Relaxed structures from a DFT study of these cases:
- Pt in place of one Mo atom 0.6 Å below the Si-terminated Mo3Si(110) surface
- Pt in place of one Mo atom 1.5 Å below the Si-terminated Mo3Si(110) surface
- Pt in place of one Mo atom 2.4 Å below the Si-terminated Mo3Si(110) surface
- Pt in place of one Mo atom 4.1 Å below the Si-terminated Mo3Si(110) surface

They can include metastable forms, forms that only their symmetry keeps from distorting, and reference structures, such as a clean host or a free molecule. Many lattices were held, and may come from another functional. Learned potentials proposed many of the starting structures, and made any amorphous part.

A slab (35 Mo, 1 Pt and 16 Si atoms), relaxed in rev-vdW-DF2 with the first 16 atoms held:
52
Lattice="8.4742 0 0 -2.8247 7.9895 0 0 0 23.9" pbc="T T F"
Si 0 0 5.5
Si 4.237 0 5.5
Si -1.412 3.995 5.5
Si 2.825 3.995 5.5
Mo 6.356 1.498 6.365
Mo 0.706 2.497 6.365
Mo 0.706 5.493 6.365
Mo 3.531 6.491 6.365
Mo 2.119 0 7.23
Mo 3.531 1.997 7.23
Mo 4.943 3.995 7.23
Mo -2.119 5.992 7.23
Mo 7.768 0.499 8.095
Mo -0.706 3.495 8.095
Mo 2.119 4.494 8.095
Mo 2.119 7.49 8.095
Si 1.413 2 8.93
Si 5.651 1.997 8.937
Si 0.003 5.99 8.935
Si 4.235 5.991 8.93
Mo 3.515 0.517 9.835
Mo 3.548 3.483 9.824
Mo 6.333 4.503 9.835
Mo -2.097 7.475 9.835
Mo -0.701 1.995 10.647
Mo 3.535 7.986 10.647
Mo 0.708 3.994 10.669
Mo 2.12 5.991 10.67
Mo 2.117 1.502 11.557
Mo 4.956 2.488 11.57
Mo 4.939 5.493 11.557
Mo -0.693 6.482 11.555
Si 4.245 0.007 12.403
Si 8.468 0.004 12.382
Si 2.825 3.994 12.423
Si 7.058 3.985 12.403
Mo 6.423 1.45 13.255
Mo 0.598 2.53 13.268
Mo 0.809 5.42 13.275
Mo 3.464 6.582 13.268
Mo 3.505 2.014 14.131
Mo 4.919 4.013 14.131
Mo -2.074 5.967 14.105
Mo -0.668 7.956 14.106
Mo -0.81 3.528 15.071
Mo 2.208 4.431 15.093
Mo 2.053 7.577 15.071
Pt 8.014 0.325 15.172
Si 5.712 1.953 15.632
Si 0.102 5.92 15.649
Si 1.317 2.03 15.657
Si 4.175 6.071 15.657

A slab (35 Mo, 1 Pt and 16 Si atoms), relaxed in rev-vdW-DF2 with the first 16 atoms held:
52
Lattice="8.4742 0 0 -2.8247 7.9895 0 0 0 23.9" pbc="T T F"
Si 0 0 5.5
Si 4.237 0 5.5
Si -1.412 3.995 5.5
Si 2.825 3.995 5.5
Mo 6.356 1.498 6.365
Mo 0.706 2.497 6.365
Mo 0.706 5.493 6.365
Mo 3.531 6.491 6.365
Mo 2.119 0 7.23
Mo 3.531 1.997 7.23
Mo 4.943 3.995 7.23
Mo -2.119 5.992 7.23
Mo 7.768 0.499 8.095
Mo -0.706 3.495 8.095
Mo 2.119 4.494 8.095
Mo 2.119 7.49 8.095
Si 1.411 2.003 8.93
Si 5.651 2 8.934
Si 0.002 5.987 8.93
Si 4.236 5.989 8.934
Mo 3.513 0.508 9.832
Mo 3.548 3.485 9.834
Mo 6.339 4.505 9.834
Mo -2.1 7.481 9.832
Mo 6.356 0 10.657
Mo -0.704 1.994 10.672
Mo 0.706 3.995 10.686
Mo 2.117 5.995 10.672
Mo 2.12 1.508 11.544
Mo -0.708 6.481 11.544
Mo 4.948 2.473 11.552
Mo 4.938 5.517 11.552
Si 4.214 0.03 12.447
Si 2.902 4.009 12.449
Si 6.984 3.981 12.449
Si -2.801 7.959 12.447
Mo 0.639 2.556 13.242
Mo 0.773 5.433 13.242
Mo 6.443 1.416 13.256
Mo 3.444 6.574 13.256
Mo 2.119 0 14.079
Mo 3.628 2.153 14.125
Mo 6.259 5.837 14.125
Mo -0.775 3.556 15.029
Mo 2.187 4.434 15.029
Mo 7.845 0.461 15.073
Mo 2.041 7.529 15.072
Si 1.399 2.016 15.599
Pt 4.943 3.995 15.604
Si 0.014 5.973 15.599
Si 5.796 1.813 15.736
Si 4.09 6.177 15.736

A slab (35 Mo, 1 Pt and 16 Si atoms), relaxed in rev-vdW-DF2 with the first 16 atoms held:
52
Lattice="8.4742 0 0 -2.8247 7.9895 0 0 0 23.9" pbc="T T F"
Si 0 0 5.5
Si 4.237 0 5.5
Si -1.412 3.995 5.5
Si 2.825 3.995 5.5
Mo 6.356 1.498 6.365
Mo 0.706 2.497 6.365
Mo 0.706 5.493 6.365
Mo 3.531 6.491 6.365
Mo 2.119 0 7.23
Mo 3.531 1.997 7.23
Mo 4.943 3.995 7.23
Mo -2.119 5.992 7.23
Mo 7.768 0.499 8.095
Mo -0.706 3.495 8.095
Mo 2.119 4.494 8.095
Mo 2.119 7.49 8.095
Si 1.411 1.994 8.938
Si 5.651 1.996 8.926
Si 0.007 5.987 8.93
Si 4.24 5.994 8.938
Mo 3.51 0.507 9.827
Mo 3.542 3.487 9.831
Mo 6.342 4.511 9.827
Mo -2.094 7.473 9.83
Mo -0.703 2.003 10.651
Mo 0.717 3.991 10.664
Mo 2.126 5.982 10.664
Mo 3.527 7.984 10.65
Mo 4.93 2.506 11.512
Mo 2.118 1.482 11.56
Mo 4.959 5.498 11.56
Mo -0.696 6.484 11.557
Si 8.466 0.005 12.442
Si -1.386 3.993 12.399
Si 2.842 3.982 12.419
Si 1.422 7.965 12.399
Pt 6.504 1.391 13.261
Mo 0.656 2.536 13.292
Mo 0.816 5.415 13.264
Mo 3.477 6.524 13.292
Mo 3.563 1.966 14.105
Mo 4.983 3.975 14.105
Mo -2.085 5.973 14.105
Mo -0.677 7.965 14.105
Mo -0.737 3.547 15.071
Mo 2.255 4.398 15.073
Mo 2.06 7.501 15.071
Mo 8.038 0.309 15.159
Si 5.82 1.876 15.57
Si 0.124 5.904 15.649
Si 1.407 2.017 15.685
Si 4.217 5.991 15.685

A slab (35 Mo, 1 Pt and 16 Si atoms), relaxed in rev-vdW-DF2 with the first 16 atoms held:
52
Lattice="8.4742 0 0 -2.8247 7.9895 0 0 0 23.9" pbc="T T F"
Si 0 0 5.5
Si 4.237 0 5.5
Si -1.412 3.995 5.5
Si 2.825 3.995 5.5
Mo 6.356 1.498 6.365
Mo 0.706 2.497 6.365
Mo 0.706 5.493 6.365
Mo 3.531 6.491 6.365
Mo 2.119 0 7.23
Mo 3.531 1.997 7.23
Mo 4.943 3.995 7.23
Mo -2.119 5.992 7.23
Mo 7.768 0.499 8.095
Mo -0.706 3.495 8.095
Mo 2.119 4.494 8.095
Mo 2.119 7.49 8.095
Si 1.41 1.995 8.93
Si 5.657 1.992 8.917
Si 0.007 5.988 8.94
Si 4.239 5.995 8.93
Mo 3.513 0.514 9.827
Mo 3.502 3.516 9.8
Mo 6.336 4.506 9.827
Mo -2.097 7.474 9.837
Mo -0.672 1.983 10.668
Mo 0.709 3.993 10.683
Mo 2.121 5.989 10.683
Mo 3.557 7.962 10.668
Pt 5.02 2.444 11.542
Mo 2.122 1.512 11.556
Mo 4.932 5.485 11.556
Mo -0.692 6.481 11.554
Si -1.407 3.994 12.419
Si 2.835 3.988 12.433
Si -2.791 7.966 12.41
Si 1.414 7.984 12.419
Mo 0.627 2.548 13.283
Mo 0.799 5.427 13.279
Mo 3.455 6.549 13.283
Mo 6.525 1.378 13.353
Mo 3.534 1.998 14.128
Mo 4.945 3.991 14.127
Mo -2.102 5.986 14.125
Mo -0.696 7.976 14.125
Mo 7.871 0.427 15.146
Mo -0.771 3.533 15.081
Mo 2.187 4.445 15.09
Mo 2.061 7.539 15.081
Si 1.368 2.042 15.658
Si 5.707 1.957 15.674
Si 0.077 5.937 15.656
Si 4.18 6.019 15.656
